Relaxed structures from a DFT study of a Si vacancy near the interface of SiO2 on Si(111)

They can include metastable forms and reference structures, such as a clean host or a free molecule. Learned potentials proposed many of the starting structures, and made any amorphous part.

A periodic cell (H12O170Si363, charge -1, net moment 1 μB), relaxed in HSE06:
545
Lattice="11.5491 13.3358 0 -11.5491 13.3358 0 -0.2515 0.7446 30.4363" pbc="T T T"
Si -1.997 16.951 0.511
Si -2.005 3.615 0.563
Si -3.929 13.55 0.645
Si -0.106 0.279 0.7
Si 1.961 3.453 0.739
Si 0.029 6.897 0.724
Si 3.757 6.929 0.738
Si -1.967 10.248 0.678
Si -5.949 10.329 0.695
Si 1.85 10.276 0.747
Si 5.603 10.323 0.716
Si 7.605 13.537 0.661
Si -0.106 13.606 0.719
Si 1.96 16.778 0.744
Si 0.03 20.232 0.737
Si 3.754 20.27 0.738
Si -1.965 23.587 0.693
Si 1.847 23.609 0.742
Si -7.771 13.727 0.784
Si 3.784 13.723 0.806
Si -5.873 16.934 0.831
Si 5.673 16.93 0.836
Si -3.922 6.849 0.854
Si -3.93 20.186 0.857
Si -0.085 2.504 1.442
Si -3.964 9.162 1.361
Si 7.59 9.162 1.374
Si -9.698 12.52 1.447
Si -3.89 15.807 1.389
Si -0.091 15.84 1.435
Si 7.648 15.797 1.407
Si 1.897 5.719 1.483
Si -1.932 5.798 1.49
Si -0.06 9.132 1.499
Si 3.749 9.146 1.54
Si -7.799 9.151 1.535
Si -5.87 12.526 1.493
Si -2.01 12.464 1.481
Si 1.854 12.519 1.463
Si 5.675 12.517 1.523
Si 9.542 12.471 1.478
Si 1.9 19.049 1.485
Si -1.935 19.127 1.472
Si -0.058 22.466 1.507
Si -5.886 19.152 1.589
Si 5.664 19.153 1.58
Si -7.728 15.836 1.757
Si 3.821 15.835 1.771
Si -0.084 2.491 3.82
Si -1.97 5.796 3.844
Si 1.862 5.774 3.848
Si -0.084 9.14 3.85
Si -3.948 9.15 3.764
Si 7.61 9.153 3.772
Si -9.709 12.496 3.818
Si -5.865 12.496 3.85
Si -2.013 12.475 3.835
Si 1.841 12.498 3.833
Si 9.539 12.478 3.834
Si -3.904 15.81 3.782
Si -0.086 15.829 3.817
Si 7.638 15.804 3.796
Si -1.969 19.129 3.834
Si -7.785 9.147 3.878
Si 3.766 9.146 3.884
Si 5.683 12.493 3.875
Si 1.865 19.106 3.851
Si -5.872 19.156 3.919
Si 5.674 19.153 3.914
Si -0.08 22.471 3.856
Si -7.766 15.822 4.045
Si 3.781 15.822 4.059
Si -3.918 4.695 4.604
Si -5.852 8.049 4.65
Si -2.026 8.035 4.598
Si 1.838 8.013 4.621
Si 5.707 8.054 4.649
Si -7.793 11.382 4.634
Si -3.94 11.358 4.604
Si -0.082 11.374 4.62
Si 3.754 11.38 4.649
Si 7.616 11.361 4.614
Si -1.999 14.703 4.613
Si 9.55 14.703 4.616
Si -3.913 18.032 4.604
Si 1.843 21.343 4.626
Si -2.02 21.366 4.605
Si -0.08 24.706 4.614
Si -0.066 4.692 4.652
Si 3.768 4.72 4.727
Si -9.731 14.697 4.663
Si -5.81 14.702 4.665
Si 1.814 14.702 4.674
Si 5.735 14.7 4.685
Si -0.065 18.028 4.653
Si 3.769 18.055 4.739
Si -3.928 4.703 6.965
Si -0.079 4.7 6.999
Si -5.868 8.039 7.011
Si -2.025 8.033 6.969
Si 1.835 8.028 6.973
Si 5.703 8.049 7.006
Si -7.794 11.375 6.993
Si -3.938 11.355 6.964
Si -0.094 11.379 6.981
Si 3.755 11.378 7.007
Si 7.618 11.36 6.976
Si -9.731 14.695 7.017
Si -5.835 14.697 7.008
Si -2.01 14.705 6.976
Si 1.815 14.701 7.032
Si 5.712 14.697 7.027
Si 9.539 14.703 6.977
Si -3.921 18.042 6.965
Si -0.078 18.037 7.003
Si -2.016 21.367 6.98
Si 1.836 21.354 6.982
Si -0.091 24.706 6.972
Si 3.763 4.715 7.051
Si 3.759 18.046 7.068
Si -0.105 0.245 7.791
Si -2.012 3.592 7.757
Si 1.834 3.588 7.792
Si -3.943 6.922 7.78
Si -0.091 6.93 7.763
Si 3.765 6.944 7.78
Si -5.864 10.264 7.774
Si -2.012 10.254 7.761
Si 1.821 10.252 7.759
Si 5.69 10.272 7.782
Si -7.783 13.599 7.782
Si -3.921 13.572 7.764
Si -0.108 13.592 7.811
Si 3.763 13.602 7.799
Si 7.63 13.576 7.78
Si -5.839 16.931 7.758
Si -2.009 16.929 7.762
Si 1.829 16.928 7.817
Si 5.708 16.93 7.777
Si -3.93 20.257 7.795
Si -0.086 20.261 7.782
Si 3.749 20.265 7.823
Si -2.007 23.592 7.772
Si 1.825 23.582 7.753
Si -2.019 3.599 10.106
Si 1.831 3.593 10.136
Si -3.954 6.926 10.145
Si -0.084 6.933 10.122
Si 3.761 6.935 10.121
Si -5.869 10.259 10.128
Si -2.014 10.258 10.123
Si 1.809 10.251 10.112
Si 5.688 10.272 10.137
Si -7.79 13.599 10.147
Si -3.936 13.572 10.109
Si 7.614 13.578 10.13
Si 11.433 13.581 10.147
Si -5.838 16.931 10.099
Si -2.017 16.937 10.11
Si 5.705 16.93 10.121
Si -0.085 20.258 10.146
Si -2.011 23.598 10.139
Si 1.811 23.575 10.107
Si -0.121 13.604 10.174
Si 3.755 13.607 10.165
Si 1.816 16.934 10.169
Si 3.721 20.243 10.182
Si -3.931 20.257 10.166
Si -0.108 2.483 10.89
Si -2.008 5.825 10.891
Si 1.844 5.817 10.912
Si -0.106 9.141 10.945
Si -3.936 9.159 10.913
Si 3.747 9.16 10.879
Si -9.728 12.458 10.882
Si -5.86 12.477 10.918
Si -2.041 12.467 10.946
Si 1.815 12.469 10.896
Si 5.688 12.489 10.94
Si -7.767 15.849 10.884
Si -3.926 15.795 10.871
Si -0.119 15.843 10.949
Si 7.625 15.802 10.895
Si 3.774 15.856 10.912
Si -5.878 19.141 10.909
Si -1.992 19.147 10.937
Si 5.662 19.139 10.929
Si -3.933 22.497 10.924
Si 3.743 22.483 10.885
Si 9.512 12.476 10.966
Si 1.795 19.128 11.026
Si -0.103 22.474 10.952
Si -0.106 2.489 13.232
Si -1.999 5.83 13.238
Si 3.739 9.163 13.215
Si -9.742 12.445 13.227
Si 1.798 12.466 13.24
Si -3.91 15.801 13.207
Si 7.632 15.801 13.242
Si -7.752 15.878 13.228
Si 3.726 22.476 13.22
Si 1.853 5.817 13.272
Si -0.119 9.136 13.322
Si -3.939 9.163 13.273
Si -5.866 12.481 13.277
Si -2.076 12.477 13.307
Si 5.681 12.495 13.304
Si 9.481 12.49 13.339
Si -0.147 15.872 13.308
Si 3.776 15.887 13.26
Si -5.892 19.13 13.261
Si -1.989 19.125 13.295
Si 5.635 19.127 13.287
Si -3.933 22.502 13.283
Si -0.125 22.469 13.327
Si 1.721 19.093 13.433
Si -9.683 14.71 13.833
Si -5.883 8.042 13.944
Si 5.667 8.043 13.938
Si 1.831 14.735 13.851
Si -3.939 18.025 13.948
Si 7.625 18.035 13.939
Si -0.078 4.707 14.025
Si 1.85 8.038 14.048
Si -7.801 11.354 14.005
Si 3.738 11.371 14.018
Si -5.848 14.733 13.991
Si 5.685 14.748 14.033
Si -2.059 8.016 14.123
Si -0.149 11.377 14.059
Si -2.022 14.694 14.103
Si 9.548 14.729 14.12
Si -2.055 21.337 14.117
Si 1.83 21.358 14.066
Si -0.14 24.711 14.07
Si -3.981 11.353 14.164
Si 7.567 11.359 14.184
Si -7.802 18.067 14.175
Si 3.707 18.074 14.216
Si -0.219 17.991 14.412
Si -9.637 14.693 16.115
Si 1.863 14.732 16.131
Si 5.719 8.011 16.25
Si -3.628 17.836 16.22
Si -5.877 8.056 16.259
Si -7.813 11.361 16.345
Si -5.839 14.751 16.326
Si 7.653 18.004 16.251
Si -0.019 4.724 16.373
Si 1.886 8.051 16.401
Si -0.206 11.402 16.412
Si 3.721 11.359 16.36
Si 5.675 14.768 16.377
Si -2.004 14.902 16.449
Si 1.865 21.401 16.412
Si -0.198 24.715 16.43
Si -2.085 7.959 16.515
Si 9.58 14.76 16.514
Si -2.102 21.307 16.498
Si -4.003 11.367 16.576
Si 7.522 11.357 16.602
Si -7.728 18.066 16.613
Si 3.688 18.098 16.655
Si -7.754 13.601 17.001
Si 3.745 13.611 17.014
Si -0.017 13.689 17.031
Si 1.841 3.465 17.143
Si -4.116 6.807 17.144
Si 1.743 10.301 17.072
Si -11.496 13.643 17.063
Si -3.918 13.691 17.121
Si -5.642 16.983 17.072
Si -0.3 18.05 17.074
Si -4.051 20.014 17.05
Si 1.765 23.652 17.083
Si -1.948 3.701 17.232
Si -0.042 6.949 17.154
Si 5.55 10.146 17.244
Si -5.98 10.184 17.247
Si 7.578 13.665 17.177
Si 5.742 17.002 17.166
Si -0.07 20.389 17.241
Si 3.871 7.051 17.302
Si -2.075 10.183 17.283
Si 1.724 16.793 17.279
Si 3.83 20.423 17.322
Si -2.092 23.512 17.29
H -7.808 13.626 18.48
H 3.709 13.633 18.494
O -1.15 17.744 18.528
O -11.017 13.82 18.644
O 0.516 13.776 18.608
O -4.591 19.772 18.617
O 1.545 3.006 18.722
O -4.655 6.49 18.698
O 1.638 10.328 18.705
O -5.375 17.172 18.698
O 1.709 23.757 18.716
O -4.125 13.845 18.755
O 7.408 13.871 18.807
O 1.725 16.209 18.834
O 6.116 17.238 18.766
O -1.827 3.946 18.87
O 4.147 7.447 18.911
O -6.253 9.881 18.868
O 5.241 9.858 18.861
O -2.022 9.959 18.932
O 4.108 20.849 18.92
O -2.028 23.261 18.933
Si 0.158 6.865 19.483
Si -10.339 14.985 19.542
Si -4.813 18.442 19.534
Si 0.226 20.412 19.549
Si 1.238 14.854 19.569
Si 6.551 18.535 19.643
Si 4.543 8.744 19.836
Si -6.981 8.79 19.845
H 1.305 19.433 19.837
H 1.188 5.876 19.874
O -1.31 6.324 20.018
Si -1.718 18.288 19.978
O 0.603 8.32 20.107
Si 1.616 9.598 20.132
O -3.584 11.669 20.092
O 8.061 11.706 20.09
Si -3.527 13.277 20.12
O -3.329 18.125 20.104
Si -2.032 4.87 20.194
Si 8.042 13.308 20.162
O -1.193 19.829 20.154
O 0.659 21.84 20.215
Si 1.697 23.086 20.171
O -2.009 13.77 20.309
O 2.513 14.214 20.332
O -8.996 14.438 20.257
Si -2.647 10.384 20.357
O 9.524 13.901 20.352
Si -2.604 23.723 20.366
O -3.625 4.94 20.452
O 3.145 9.222 20.499
O 3.214 22.679 20.532
O 0.157 1.933 20.73
O 0.159 15.177 20.717
O -5.983 18.659 20.652
O 5.31 18.74 20.674
O -5.996 8.51 21.123
O 5.545 8.531 21.119
O -3.544 9.241 21.056
O -3.54 22.63 21.093
O 1.12 10.701 21.197
O 1.224 24.211 21.218
O -1.173 17.504 21.28
O -1.486 10.715 21.407
O -4.349 13.812 21.369
O 7.195 13.755 21.426
Si -0.941 14.233 21.416
Si 10.63 14.301 21.447
O -1.399 24.038 21.371
O -1.401 4.227 21.517
O -6.77 14.734 21.56
O 4.758 14.659 21.552
Si 3.161 14.687 21.723
Si -8.367 14.805 21.689
Si -4.82 9.166 22.045
Si -0.125 11.3 22.014
O -0.225 12.912 22.006
Si -0.085 24.689 22.014
O -0.231 26.292 21.997
Si 6.711 9.194 22.051
O 2.699 16.193 22.116
O -8.812 16.303 22.12
Si -6.214 18.821 22.24
Si 5.186 18.863 22.281
Si -5.494 14.214 22.385
Si 6.036 14.202 22.407
O 1.532 6.84 22.537
O -1.593 15.209 22.541
O -5.224 10.627 22.608
O 6.292 10.652 22.619
O 1.379 20.154 22.582
O -4.917 6.1 22.693
O 4.066 6.409 22.707
O 10.04 15.203 22.661
Si -1.083 16.756 22.698
O -4.787 19.417 22.691
O -8.903 13.787 22.838
O 3.937 19.79 22.764
Si -1.088 3.427 22.867
H 0.754 7.258 22.903
O 2.679 13.698 22.916
H 0.601 20.576 22.947
O -6.325 17.425 23.043
O 5.109 17.453 23.069
O 0.457 3.532 23.234
O 0.414 16.72 23.243
O -5.946 12.978 23.29
O 6.611 15.373 23.338
O -4.44 8.41 23.447
O 5.608 13.008 23.376
O -4.897 15.316 23.388
Si 2.02 3.416 23.504
O 0.03 10.806 23.531
Si 1.981 16.678 23.49
O -4.474 21.763 23.453
O 0.042 24.171 23.526
Si 2.675 6.343 23.57
Si 2.539 19.658 23.594
Si -5.494 11.568 23.885
Si 6.046 11.571 23.917
O -1.875 17.538 23.861
O 2.546 4.815 24.045
Si -4.53 6.905 24.02
O 2.446 18.11 24.002
Si -4.496 20.254 24.025
O -1.827 4.083 24.127
Si -5.483 16.6 24.14
Si 5.998 16.622 24.126
Si -9.274 14.056 24.397
Si 2.281 14.023 24.456
O -9.207 15.647 24.639
O -3.138 6.347 24.655
O -10.786 13.606 24.682
O 0.762 13.586 24.719
O 2.349 15.618 24.655
O -3.11 19.719 24.686
O -6.72 11.063 24.8
O 4.826 11.058 24.834
O -4.252 17.38 24.809
O 7.232 17.403 24.784
Si 0.735 10.559 24.946
O -4.206 11.743 24.866
O 7.347 11.721 24.884
H -1.684 13.093 24.896
H 9.867 13.106 24.883
Si 0.733 23.914 24.948
O 2.445 7.146 24.978
O 2.308 10.89 24.959
Si -2.84 18.132 24.987
O 2.35 20.432 25.015
O 2.311 24.221 24.955
Si -2.906 4.781 25.069
O -5.733 19.953 25.052
O 5.795 19.98 25.07
O 0.629 8.992 25.266
O -8.234 13.261 25.342
O -6.481 16.196 25.346
O 5.041 16.174 25.348
O 0.6 22.351 25.281
O 3.309 13.248 25.432
Si -7.993 11.678 25.578
Si 3.55 11.659 25.619
Si -0.429 26.397 25.631
Si -0.435 13.03 25.651
O -0.001 11.504 26.029
O 0.009 24.876 26.025
Si 1.523 7.914 26.065
Si 1.467 21.255 26.085
Si -4.001 11.972 26.457
Si 7.545 11.97 26.473
O -2.304 17.947 26.507
O -2.47 4.638 26.619
Si -5.797 19.592 26.635
Si 5.731 19.597 26.646
O -4.014 13.538 26.84
O 7.524 13.538 26.849
O 0.389 7.126 26.947
O -2.602 11.294 26.909
O 8.948 11.303 26.927
Si -6.443 16.58 26.914
Si 5.085 16.571 26.912
O -0.577 13.903 26.991
O 10.977 13.953 26.958
O -5.731 18.031 27.027
O 5.777 18.031 27.015
O 0.337 20.466 26.96
O -4.5 6.986 27.186
O 2.509 8.572 27.169
O 3.762 11.414 27.206
O -7.776 11.466 27.171
O -4.496 20.347 27.173
O 2.472 21.907 27.175
O 4.387 6.781 27.285
O -5.176 11.261 27.275
O 6.369 11.263 27.292
O 4.37 20.128 27.297
O -7.901 16.644 27.583
O 3.63 16.619 27.586
O -5.63 15.448 27.714
O 5.919 15.457 27.714
O -3.073 15.781 27.73
O -0.62 3.143 27.798
O -0.901 9.363 27.779
O 8.483 15.741 27.826
O -0.587 16.434 27.803
Si -2.083 17.035 27.834
O -0.915 22.704 27.801
Si -2.131 3.702 27.897
Si -4.227 14.699 27.94
O -9.977 15.121 27.924
Si -0.024 1.657 28.046
Si 3.785 8.069 28.025
O -6.664 9.233 28.002
O 4.919 9.209 28.034
Si -6.531 10.837 27.998
Si 5.027 10.816 28.024
Si 7.301 14.681 27.967
O 1.584 15.06 27.958
Si 3.76 21.42 28.021
O -2.049 7.038 28.059
Si -0.611 7.778 28.054
Si -2.225 10.253 28.084
Si -0.013 14.945 28.067
O -2.074 20.381 28.104
Si -0.638 21.119 28.081
Si -2.232 23.601 28.105
O -3.461 9.213 28.223
O -3.473 22.566 28.249
Si -3.546 7.604 28.29
Si -3.57 20.958 28.304
Si 2.703 15.945 28.711
Si -8.848 15.975 28.695
O -2.32 4.424 29.339
O -2.298 17.753 29.281
O -4.185 14.11 29.44
O -0.446 1.081 29.493
O 0.014 7.611 29.527
O 3.39 7.688 29.531
O -2.074 11.063 29.469
O -6.485 11.332 29.523
O 5.072 11.323 29.544
O 7.3 14.07 29.459
O -0.453 14.388 29.513
O 0.015 20.95 29.54
O 3.381 21.048 29.533
O -2.073 24.414 29.485
O 2.006 3.821 29.581
O -8.038 14.914 29.623
O 3.535 14.905 29.643
O 2.003 17.13 29.589
O -4.215 7.217 29.689
H 1.618 10.985 29.692
O -4.263 20.564 29.69
H 1.609 24.308 29.687
H -6.291 17.7 29.788
H 5.258 17.683 29.793
